Relaxed point defects in WTe2 (Pmn21)

Each is one defect in a periodic cell, named by the atoms that it adds and removes. Nearby atoms may have rearranged, and its site needn't be the most stable one. Unless it was free, the lattice is the bulk crystal's, which may come from another functional.

One W vacancy (Te32W15), relaxed in r2SCAN+rVV10:
47
Lattice="6.9995 -6.2783 0 0 -12.5566 0 0 -25.1132 -14.3831" pbc="T T T"
W 0 -37.37 -14.376
W 3.496 -37.368 -14.358
W 0 -31.087 -14.361
W 3.504 -31.09 -14.358
Te 0 -33.574 -13.012
Te 3.495 -33.58 -13.009
Te 0 -27.303 -13.029
Te 3.504 -27.302 -13.009
Te 5.248 -36.757 -12.387
Te 1.751 -30.478 -12.387
Te 5.262 -30.48 -12.389
Te 1.737 -24.201 -12.389
Te 1.706 -27.411 -9.371
Te 5.294 -21.132 -9.371
Te 5.262 -27.422 -9.301
Te 1.737 -21.144 -9.301
Te 3.527 -30.536 -8.792
Te 3.473 -24.257 -8.792
Te 0 -18.018 -8.728
Te 0 -24.021 -8.173
W 3.452 -28.06 -7.422
W 3.547 -21.782 -7.422
W 0 -15.514 -7.379
W 5.127 -25.828 -7.231
W 1.872 -19.55 -7.231
W 1.838 -25.867 -7.14
W 5.161 -19.589 -7.14
Te 1.778 -23.357 -5.909
Te 5.221 -17.079 -5.909
Te 5.22 -23.377 -5.818
Te 1.78 -17.099 -5.818
Te 0 -20.185 -5.408
Te 3.477 -20.222 -5.176
Te 0 -13.926 -5.205
Te 3.522 -13.944 -5.176
Te 3.51 -16.921 -2.164
Te 0 -10.633 -2.171
Te 3.49 -10.643 -2.164
Te 0 -4.362 -2.165
Te 1.755 -13.818 -1.54
Te 5.253 -13.812 -1.539
Te 1.746 -7.534 -1.539
Te 5.245 -7.539 -1.54
W 5.255 -16.3 -0.188
W 1.745 -10.022 -0.188
W 5.243 -10.026 -0.193
W 1.757 -3.748 -0.193

One Te vacancy (Te31W16), relaxed in r2SCAN+rVV10:
47
Lattice="6.9995 -6.2783 0 0 -12.5566 0 0 -25.1132 -14.3831" pbc="T T T"
W 0.011 -37.083 -14.378
W 6.926 -37.082 -14.378
W 3.467 -30.739 -14.328
Te 6.876 -39.585 -13.01
Te 3.468 -33.268 -12.988
Te 0.061 -27.028 -13.009
Te 5.161 -36.566 -12.405
Te 1.686 -30.161 -12.386
Te 5.25 -30.162 -12.387
Te 1.775 -24.009 -12.405
Te 5.224 -33.417 -9.359
Te 1.715 -20.86 -9.359
Te 1.731 -27.138 -9.348
Te 5.208 -27.138 -9.348
Te 3.469 -30.237 -8.726
Te 6.974 -30.238 -8.73
Te 3.469 -23.959 -8.726
Te 6.964 -23.96 -8.73
W 3.469 -27.753 -7.363
W 6.966 -27.75 -7.381
W 3.469 -21.468 -7.387
W 6.971 -21.472 -7.381
W 1.723 -25.519 -7.167
W 5.216 -25.519 -7.167
W 1.714 -19.243 -7.175
W 5.224 -19.243 -7.175
Te 1.722 -23.028 -5.826
Te 5.217 -23.029 -5.826
Te 1.715 -16.759 -5.82
Te 5.223 -16.759 -5.82
Te 6.968 -26.134 -5.196
Te 3.469 -19.851 -5.203
Te 6.97 -19.856 -5.196
Te 3.469 -13.569 -5.187
Te 0.035 -10.377 -2.195
Te 6.902 -10.376 -2.194
Te 3.469 -10.302 -2.19
Te 3.468 -16.607 -2.133
Te 5.213 -19.796 -1.511
Te 1.747 -13.573 -1.518
Te 5.19 -13.573 -1.518
Te 1.722 -7.24 -1.512
W 5.343 -16.077 -0.233
W 1.762 -9.728 -0.172
W 5.175 -9.729 -0.172
W 1.593 -3.519 -0.232
W 3.468 -11.94 -0.06
